Relaxed point defects in Mo3Co2AsN (Fd-3m)

Each is one defect in a periodic cell, named by the atoms that it adds and removes. Nearby atoms may have rearranged, and its site needn't be the most stable one. Unless it was free, the lattice is the bulk crystal's, which may come from another functional.

One N vacancy (As16Co32Mo48N15, net moment 39.5 μB), relaxed in r2SCAN:
111
Lattice="0 11.0539 0 -11.0539 0 0 0 0 11.0539" pbc="T T T"
As -5.527 0 0
As -2.746 2.746 0
N -8.288 2.766 0.005
N -5.527 5.527 0
As 0 5.527 0
As -8.308 8.308 0
Co -3.228 0.46 0.46
Co -5.075 2.307 0.456
Co -8.747 5.979 0.456
Co -10.594 7.826 0.46
Mo -6.911 4.143 0.749
Mo -1.311 9.743 0.675
Mo -0.675 1.311 1.311
Mo -9.743 10.378 1.311
Mo -7.56 1.374 1.374
Mo -9.68 3.493 1.374
Mo -4.142 4.773 1.382
Mo -6.28 6.912 1.382
Mo -2.005 6.921 1.383
Mo -4.133 9.049 1.383
Mo -1.383 4.133 2.005
Mo -6.921 9.671 2.005
Co -5.075 0.456 2.307
Co -3.223 2.306 2.306
Co -10.598 5.979 2.307
Co -8.748 7.831 2.306
As -2.746 0 2.746
As 0 8.308 2.746
N -8.288 0.005 2.766
N -11.049 2.766 2.766
As -5.531 2.762 2.762
As -8.292 5.523 2.762
N -2.759 5.527 2.759
N -5.527 8.295 2.759
Co -7.833 3.221 3.221
Co -5.979 5.075 3.219
Co -2.306 8.748 3.223
Co -0.46 10.594 3.228
Mo -9.68 1.374 3.493
Mo -4.142 6.912 3.507
Mo -6.911 0.749 4.143
Mo -1.383 2.005 4.133
Mo -10.305 4.143 4.143
Mo -3.507 4.142 4.142
Mo -1.382 6.28 4.142
Mo -6.912 7.547 4.142
Mo -9.049 9.671 4.133
Mo -4.773 9.672 4.142
Mo -4.142 1.382 4.773
Mo -9.672 6.912 4.773
Co -5.979 3.219 5.075
Co -7.835 5.075 5.075
Co -0.456 8.747 5.075
Co -2.307 10.598 5.075
N -5.527 0 5.527
As 0 0 5.527
As -8.292 2.762 5.523
N -2.759 2.759 5.527
As -5.527 5.527 5.527
N 0 5.527 5.527
N -8.295 8.295 5.527
As -2.762 8.292 5.531
Co -8.747 0.456 5.979
Co -10.598 2.307 5.979
Co -3.219 5.979 5.979
Co -5.075 7.835 5.979
Mo -1.382 4.142 6.28
Mo -6.912 9.672 6.28
Mo -6.28 1.382 6.912
Mo -2.005 1.383 6.921
Mo -4.142 3.507 6.912
Mo -9.672 4.773 6.912
Mo -7.547 6.912 6.912
Mo -0.749 6.911 6.911
Mo -9.671 9.049 6.921
Mo -4.143 10.305 6.911
Mo -6.912 4.142 7.547
Mo -1.374 9.68 7.56
Co -10.594 0.46 7.826
Co -8.748 2.306 7.831
Co -5.075 5.979 7.835
Co -3.221 7.833 7.833
As -8.308 0 8.308
As 0 2.746 8.308
N -5.527 2.759 8.295
N -8.295 5.527 8.295
As -2.762 5.531 8.292
As -5.523 8.292 8.292
N -0.005 8.288 8.288
N -2.766 11.049 8.288
Co -2.306 3.223 8.748
Co -0.456 5.075 8.747
Co -7.831 8.748 8.748
Co -5.979 10.598 8.747
Mo -4.133 1.383 9.049
Mo -9.671 6.921 9.049
Mo -1.311 0.675 9.743
Mo -6.921 2.005 9.671
Mo -9.049 4.133 9.671
Mo -4.773 4.142 9.672
Mo -6.912 6.28 9.672
Mo -1.374 7.56 9.68
Mo -10.378 9.743 9.743
Mo -3.493 9.68 9.68
Mo -4.143 6.911 10.305
Mo -9.743 1.311 10.378
Co -0.46 3.228 10.594
Co -2.307 5.075 10.598
Co -5.979 8.747 10.598
Co -7.826 10.594 10.594
N -2.766 8.288 11.049
